Relaxed structures: P4/nmm LiOH(001) on F-43m BeTe(100)

5 cells of LiOH(001) on 4 of BeTe(100), with [2-10] along [01-1]; the film is strained by +1.9% and +1.9% in the plane and −1.7% along its normal. The learned potential PET-MAD placed the film on the substrate, for up to three pairs of terminations. DFT then relaxed up to 6 Å on each side of the interface, with the rest of the substrate held and the rest of the film rigid, and the same atoms of each slab alone.

The interface (28 Be, 50 H, 50 Li, 50 O and 28 Te atoms), relaxed in r2SCAN+rVV10:
206
Lattice="0 7.983 0 -7.983 0 0 0 0 51.84" pbc="T T F"
Te -1.994 0.2 6.705
Te -1.991 3.789 6.702
Te -5.985 4.192 6.705
Te -5.982 7.781 6.702
Be -5.907 1.995 6.948
Be -1.915 5.987 6.948
Be -7.98 0.01 8.167
Be -7.979 3.984 8.17
Be -3.988 4.002 8.167
Be -3.988 7.975 8.17
Te -7.968 1.995 9.626
Te -4.006 1.998 9.616
Te -3.977 5.987 9.626
Te -0.015 5.99 9.616
Be -5.987 1.996 11.023
Be -1.996 1.996 11.023
Be -5.987 5.987 11.023
Be -1.996 5.987 11.023
Te -5.987 0 12.434
Te -1.996 0 12.434
Te -5.987 3.991 12.434
Te -1.996 3.991 12.434
Be -3.991 0 13.845
Be 0 0 13.845
Be -3.991 3.991 13.845
Be 0 3.991 13.845
Te -3.991 1.996 15.257
Te 0 1.996 15.257
Te -3.991 5.987 15.257
Te 0 5.987 15.257
Be -5.987 1.996 16.668
Be -1.996 1.996 16.668
Be -5.987 5.987 16.668
Be -1.996 5.987 16.668
Te -5.987 0 18.079
Te -1.996 0 18.079
Te -5.987 3.991 18.079
Te -1.996 3.991 18.079
Be -3.986 0.039 19.491
Be -0.003 0.002 19.485
Be -3.986 3.924 19.483
Be -0.005 3.958 19.477
Te -0.022 5.956 20.829
Te -7.978 1.985 20.883
Te -3.966 2 20.939
Te -3.98 6.005 20.916
Be -6.007 2.103 22.321
Be -6.121 5.973 22.308
Be -1.929 1.961 22.37
Be -1.87 5.807 22.387
Be -4.038 7.261 23.142
Te -6.139 0.048 23.685
Te -5.936 4.084 23.736
Te -1.988 3.863 23.822
Te -1.897 7.827 23.793
Be -7.93 4.186 25.244
H -0.602 6.155 25.445
H -4.121 4.417 25.732
H -2.856 1.66 25.782
H -7.171 2.345 25.794
H -5.497 7.762 26.026
O -0.305 5.516 26.114
O -7.538 3.037 26.362
O -2.679 1.49 26.714
O -4.08 4.512 26.696
O -5.56 7.673 26.991
Li -1.791 7.856 26.963
Li -2.386 5.197 27.125
Li -1.036 2.147 27.345
Li -5.687 3.738 27.295
Li -7.163 6.75 27.311
Li -4.715 6.075 27.524
Li -3.383 2.997 27.568
Li -4.036 0.56 27.655
Li -0.037 4.426 27.677
Li -6.461 1.122 27.765
O -0.219 0.41 27.966
O -2.964 6.834 28.061
O -1.659 3.756 28.28
O -6.476 5.216 28.325
O -5.024 2.213 28.352
H -0.493 0.274 28.88
H -2.65 6.76 28.967
H -1.751 3.851 29.232
H -5.093 2.409 29.29
H -6.349 5.185 29.276
H -2.463 1.347 29.666
H -7.235 2.907 29.665
H -4.017 4.523 29.664
H -0.71 6.022 29.673
H -5.602 7.614 29.666
O -2.43 1.291 30.625
O -7.22 2.888 30.625
O -4.027 4.484 30.625
O -0.834 6.081 30.625
O -5.623 7.677 30.625
Li -4.028 0.492 31.44
Li -6.423 1.291 31.439
Li -0.835 2.088 31.44
Li -3.23 2.888 31.439
Li -5.625 3.685 31.44
Li -0.037 4.484 31.439
Li -2.431 5.281 31.44
Li -4.827 6.081 31.439
Li -7.221 6.878 31.44
Li -1.633 7.678 31.439
O -0.036 0.493 32.253
O -4.826 2.089 32.253
O -1.633 3.686 32.253
O -6.423 5.283 32.253
O -3.23 6.879 32.253
H -0.036 0.493 33.216
H -4.826 2.09 33.216
H -1.633 3.687 33.216
H -6.422 5.283 33.216
H -3.229 6.88 33.216
H -2.43 1.292 33.676
H -7.22 2.889 33.676
H -4.026 4.485 33.676
H -0.833 6.082 33.676
H -5.623 7.678 33.676
O -2.43 1.291 34.64
O -7.22 2.888 34.64
O -4.027 4.484 34.64
O -0.834 6.081 34.64
O -5.623 7.677 34.64
Li -4.028 0.492 35.455
Li -6.423 1.291 35.454
Li -0.835 2.088 35.455
Li -3.23 2.888 35.454
Li -5.625 3.685 35.455
Li -0.037 4.484 35.454
Li -2.431 5.281 35.455
Li -4.827 6.081 35.454
Li -7.221 6.878 35.455
Li -1.633 7.678 35.454
O -0.036 0.493 36.268
O -4.826 2.089 36.268
O -1.633 3.686 36.268
O -6.423 5.283 36.268
O -3.23 6.879 36.268
H -0.036 0.493 37.232
H -4.826 2.09 37.232
H -1.633 3.687 37.232
H -6.422 5.283 37.232
H -3.229 6.88 37.232
H -2.43 1.292 37.692
H -7.22 2.889 37.692
H -4.026 4.485 37.692
H -0.833 6.082 37.692
H -5.623 7.678 37.692
O -2.43 1.291 38.656
O -7.22 2.888 38.656
O -4.027 4.484 38.656
O -0.834 6.081 38.656
O -5.623 7.677 38.656
Li -4.028 0.492 39.47
Li -6.423 1.291 39.469
Li -0.835 2.088 39.47
Li -3.23 2.888 39.469
Li -5.625 3.685 39.47
Li -0.037 4.484 39.469
Li -2.431 5.281 39.47
Li -4.827 6.081 39.469
Li -7.221 6.878 39.47
Li -1.633 7.678 39.469
O -0.036 0.493 40.283
O -4.826 2.089 40.283
O -1.633 3.686 40.283
O -6.423 5.283 40.283
O -3.23 6.879 40.283
H -0.039 0.491 41.242
H -4.828 2.088 41.242
H -1.635 3.684 41.242
H -6.425 5.281 41.242
H -3.232 6.878 41.242
H -2.458 1.278 41.672
H -7.248 2.874 41.672
H -4.054 4.471 41.672
H -0.861 6.067 41.672
H -5.651 7.664 41.672
O -2.45 1.283 42.632
O -7.239 2.879 42.632
O -4.046 4.476 42.632
O -0.853 6.073 42.632
O -5.643 7.669 42.632
Li -4.05 0.484 43.447
Li -6.442 1.284 43.446
Li -0.856 2.081 43.447
Li -3.248 2.881 43.446
Li -5.646 3.677 43.447
Li -0.055 4.477 43.446
Li -2.453 5.274 43.447
Li -4.845 6.074 43.446
Li -7.243 6.87 43.447
Li -1.652 7.67 43.446
O -0.057 0.484 44.261
O -4.847 2.081 44.261
O -1.653 3.677 44.261
O -6.443 5.274 44.261
O -3.25 6.871 44.261
H -0.056 0.481 45.218
H -4.845 2.078 45.218
H -1.652 3.674 45.218
H -6.442 5.271 45.218
H -3.249 6.867 45.218

The strained slab of P4/nmm LiOH(001) alone (50 H, 50 Li and 50 O atoms), relaxed in r2SCAN+rVV10:
150
Lattice="0 7.983 0 -7.983 0 0 0 0 33.6" pbc="T T F"
H -2.426 1.278 7.008
H -7.213 2.874 7.009
H -4.024 4.471 7.009
H -0.83 6.067 7.008
H -5.62 7.664 7.009
O -2.427 1.279 7.966
O -7.216 2.876 7.967
O -4.024 4.472 7.968
O -0.83 6.069 7.967
O -5.62 7.665 7.967
Li -4.023 0.481 8.778
Li -6.418 1.279 8.779
Li -0.83 2.078 8.778
Li -3.225 2.875 8.778
Li -5.62 3.674 8.78
Li -0.032 4.472 8.778
Li -2.427 5.271 8.779
Li -4.822 6.069 8.778
Li -7.217 6.867 8.779
Li -1.629 7.665 8.778
O -0.031 0.481 9.593
O -4.82 2.077 9.594
O -1.627 3.674 9.593
O -6.417 5.271 9.594
O -3.224 6.867 9.593
H -0.038 0.478 10.554
H -4.826 2.074 10.555
H -1.634 3.671 10.554
H -6.425 5.269 10.555
H -3.231 6.866 10.554
H -2.431 1.281 11.017
H -7.221 2.878 11.017
H -4.028 4.475 11.017
H -0.835 6.071 11.017
H -5.625 7.668 11.017
O -2.425 1.283 11.977
O -7.215 2.88 11.977
O -4.022 4.476 11.977
O -0.828 6.073 11.977
O -5.618 7.67 11.977
Li -4.023 0.484 12.792
Li -6.418 1.283 12.791
Li -0.829 2.08 12.792
Li -3.225 2.88 12.791
Li -5.619 3.677 12.792
Li -0.032 4.476 12.791
Li -2.426 5.274 12.792
Li -4.821 6.073 12.791
Li -7.216 6.87 12.792
Li -1.628 7.67 12.791
O -0.031 0.485 13.605
O -4.821 2.082 13.605
O -1.628 3.678 13.605
O -6.417 5.275 13.605
O -3.224 6.871 13.605
H -0.031 0.486 14.569
H -4.821 2.082 14.569
H -1.627 3.679 14.569
H -6.417 5.275 14.569
H -3.224 6.872 14.569
H -2.424 1.284 15.029
H -7.214 2.881 15.029
H -4.021 4.477 15.029
H -0.828 6.074 15.029
H -5.618 7.671 15.029
O -2.425 1.283 15.993
O -7.215 2.88 15.993
O -4.022 4.476 15.993
O -0.828 6.073 15.993
O -5.618 7.67 15.993
Li -4.023 0.484 16.807
Li -6.418 1.283 16.806
Li -0.829 2.08 16.807
Li -3.225 2.88 16.806
Li -5.619 3.677 16.807
Li -0.032 4.476 16.806
Li -2.426 5.274 16.807
Li -4.821 6.073 16.806
Li -7.216 6.87 16.807
Li -1.628 7.67 16.806
O -0.031 0.485 17.62
O -4.821 2.082 17.62
O -1.628 3.678 17.62
O -6.417 5.275 17.62
O -3.224 6.871 17.62
H -0.031 0.486 18.584
H -4.821 2.082 18.584
H -1.627 3.679 18.584
H -6.417 5.275 18.584
H -3.224 6.872 18.584
H -2.424 1.284 19.044
H -7.214 2.881 19.044
H -4.021 4.477 19.044
H -0.828 6.074 19.044
H -5.618 7.671 19.044
O -2.425 1.283 20.008
O -7.215 2.88 20.008
O -4.022 4.476 20.008
O -0.828 6.073 20.008
O -5.618 7.67 20.008
Li -4.023 0.484 20.822
Li -6.418 1.283 20.821
Li -0.829 2.08 20.822
Li -3.225 2.88 20.821
Li -5.619 3.677 20.822
Li -0.032 4.476 20.821
Li -2.426 5.274 20.822
Li -4.821 6.073 20.821
Li -7.216 6.87 20.822
Li -1.628 7.67 20.821
O -0.031 0.485 21.635
O -4.821 2.082 21.635
O -1.628 3.678 21.635
O -6.417 5.275 21.635
O -3.224 6.871 21.635
H -0.033 0.483 22.595
H -4.823 2.08 22.595
H -1.63 3.677 22.595
H -6.42 5.273 22.595
H -3.227 6.87 22.595
H -2.453 1.27 23.024
H -7.242 2.866 23.024
H -4.049 4.463 23.024
H -0.856 6.06 23.024
H -5.646 7.656 23.024
O -2.444 1.275 23.984
O -7.234 2.872 23.984
O -4.041 4.468 23.984
O -0.848 6.065 23.984
O -5.637 7.661 23.984
Li -4.044 0.476 24.799
Li -6.436 1.276 24.799
Li -0.851 2.073 24.799
Li -3.243 2.873 24.799
Li -5.641 3.669 24.799
Li -0.05 4.469 24.799
Li -2.448 5.266 24.799
Li -4.84 6.066 24.799
Li -7.237 6.863 24.799
Li -1.647 7.662 24.799
O -0.052 0.476 25.613
O -4.841 2.073 25.613
O -1.648 3.67 25.613
O -6.438 5.266 25.613
O -3.245 6.863 25.613
H -0.05 0.473 26.57
H -4.84 2.07 26.57
H -1.647 3.666 26.57
H -6.437 5.263 26.57
H -3.243 6.86 26.57

The interface (28 Be, 50 H, 50 Li, 50 O and 28 Te atoms), relaxed in r2SCAN+rVV10:
206
Lattice="0 7.983 0 -7.983 0 0 0 0 56" pbc="T T F"
Te -1.99 3.984 7.077
Te -5.982 7.976 7.077
Be -7.43 0 8.835
Be -4.538 0.002 8.842
Be -3.439 3.992 8.835
Be -0.546 3.994 8.842
Te -3.99 1.999 10.09
Te 0 1.996 10.088
Te -7.981 5.991 10.09
Te -3.992 5.988 10.088
Be -5.987 2.022 11.512
Be -1.995 1.972 11.513
Be -5.987 5.963 11.513
Be -1.996 6.014 11.512
Te -5.987 0 12.915
Te -1.996 0 12.915
Te -5.987 3.991 12.915
Te -1.996 3.991 12.915
Be -3.991 0 14.326
Be 0 0 14.326
Be -3.991 3.991 14.326
Be 0 3.991 14.326
Te -3.991 1.996 15.738
Te 0 1.996 15.738
Te -3.991 5.987 15.738
Te 0 5.987 15.738
Be -5.987 1.996 17.149
Be -1.996 1.996 17.149
Be -5.987 5.987 17.149
Be -1.996 5.987 17.149
Te -5.987 0 18.56
Te -1.996 0 18.56
Te -5.987 3.991 18.56
Te -1.996 3.991 18.56
Be -3.991 0 19.971
Be 0 0 19.971
Be -3.991 3.991 19.971
Be 0 3.991 19.971
Te -7.977 1.996 21.394
Te -3.999 1.996 21.372
Te -7.981 5.988 21.372
Te -4.006 5.988 21.39
Be -5.96 1.996 22.808
Be -2.024 1.996 22.772
Be -6.021 5.989 22.809
Be -1.98 5.989 22.766
Te -2.007 3.997 24.19
Te -2.004 7.98 24.193
Te -5.99 0.001 24.258
Te -5.992 3.992 24.254
Be -0.034 0.538 25.486
Be -0.038 3.461 25.481
Be -3.973 4.533 25.498
Be -3.969 7.44 25.502
Te -0.208 2.002 27.222
Te -3.842 5.984 27.252
H -2.169 0.485 29.339
H -3.851 3.602 29.396
H -0.57 5.212 29.352
H -5.474 6.868 29.424
H -6.767 2.021 29.495
O -2.172 0.456 30.297
O -0.568 5.227 30.311
O -6.924 2.037 30.441
O -3.797 3.636 30.353
O -5.391 6.856 30.379
Li -2.967 2.042 31.141
Li -2.178 4.437 31.121
Li -1.382 6.832 31.1
Li -3.765 7.638 31.128
Li -0.576 1.243 31.15
Li -7.753 3.644 31.166
Li -4.584 5.249 31.16
Li -6.982 6.038 31.17
Li -6.16 0.442 31.261
Li -5.352 2.845 31.264
O -2.965 6.039 31.941
O -4.524 1.233 32.02
O -1.381 2.846 31.959
O -6.173 4.462 32.011
O -7.801 7.618 31.99
H -1.396 2.849 32.92
H -2.948 6.053 32.901
H -7.855 7.596 32.949
H -4.469 1.21 32.979
H -6.193 4.49 32.971
H -2.183 0.468 33.459
H -6.979 2.061 33.46
H -3.784 3.664 33.46
H -0.594 5.249 33.46
H -5.38 6.847 33.46
O -2.185 0.465 34.421
O -6.974 2.062 34.421
O -3.781 3.658 34.421
O -0.588 5.255 34.421
O -5.378 6.851 34.421
Li -6.178 0.465 35.234
Li -0.589 1.262 35.236
Li -2.985 2.062 35.234
Li -5.379 2.859 35.236
Li -7.774 3.658 35.234
Li -2.186 4.456 35.236
Li -4.581 5.255 35.234
Li -6.976 6.052 35.236
Li -1.388 6.852 35.234
Li -3.782 7.649 35.236
O -4.581 1.264 36.048
O -1.387 2.86 36.048
O -6.177 4.457 36.048
O -2.984 6.053 36.048
O -7.774 7.65 36.048
H -4.58 1.264 37.012
H -1.387 2.861 37.012
H -6.177 4.457 37.012
H -2.984 6.054 37.012
H -7.773 7.651 37.012
H -2.184 0.466 37.472
H -6.974 2.063 37.472
H -3.781 3.659 37.472
H -0.587 5.256 37.472
H -5.377 6.853 37.472
O -2.185 0.465 38.436
O -6.974 2.062 38.436
O -3.781 3.658 38.436
O -0.588 5.255 38.436
O -5.378 6.851 38.436
Li -6.178 0.465 39.25
Li -2.985 2.062 39.25
Li -7.774 3.658 39.25
Li -4.581 5.255 39.25
Li -1.388 6.852 39.25
Li -0.589 1.262 39.251
Li -5.379 2.859 39.251
Li -2.186 4.456 39.251
Li -6.976 6.052 39.251
Li -3.782 7.649 39.251
O -4.581 1.264 40.064
O -1.387 2.86 40.064
O -6.177 4.457 40.064
O -2.984 6.053 40.064
O -7.774 7.65 40.064
H -4.58 1.264 41.027
H -1.387 2.861 41.027
H -6.177 4.457 41.027
H -2.984 6.054 41.027
H -7.773 7.651 41.027
H -2.184 0.466 41.487
H -6.974 2.063 41.487
H -3.781 3.659 41.487
H -0.587 5.256 41.487
H -5.377 6.853 41.487
O -2.185 0.465 42.451
O -6.974 2.062 42.451
O -3.781 3.658 42.451
O -0.588 5.255 42.451
O -5.378 6.851 42.451
Li -6.178 0.465 43.265
Li -0.589 1.262 43.266
Li -2.985 2.062 43.265
Li -5.379 2.859 43.266
Li -7.774 3.658 43.265
Li -2.186 4.456 43.266
Li -4.581 5.255 43.265
Li -6.976 6.052 43.266
Li -1.388 6.852 43.265
Li -3.782 7.649 43.266
O -4.581 1.264 44.079
O -1.387 2.86 44.079
O -6.177 4.457 44.079
O -2.984 6.053 44.079
O -7.774 7.65 44.079
H -4.583 1.262 45.038
H -1.39 2.858 45.038
H -6.179 4.455 45.038
H -2.986 6.052 45.038
H -7.776 7.648 45.038
H -2.212 0.452 45.467
H -7.002 2.048 45.467
H -3.809 3.645 45.467
H -0.616 5.242 45.467
H -5.405 6.838 45.467
O -2.204 0.457 46.427
O -6.994 2.054 46.427
O -3.8 3.65 46.427
O -0.607 5.247 46.427
O -5.397 6.843 46.427
Li -6.196 0.458 47.242
Li -0.611 1.255 47.242
Li -3.003 2.055 47.242
Li -5.401 2.851 47.242
Li -7.793 3.651 47.242
Li -2.207 4.448 47.242
Li -4.599 5.248 47.242
Li -6.997 6.045 47.242
Li -1.406 6.844 47.242
Li -3.804 7.641 47.242
O -4.601 1.255 48.057
O -1.408 2.851 48.057
O -6.198 4.448 48.057
O -3.004 6.045 48.057
O -7.794 7.641 48.057
H -4.6 1.252 49.014
H -1.407 2.848 49.014
H -6.196 4.445 49.014
H -3.003 6.041 49.014
H -7.793 7.638 49.014
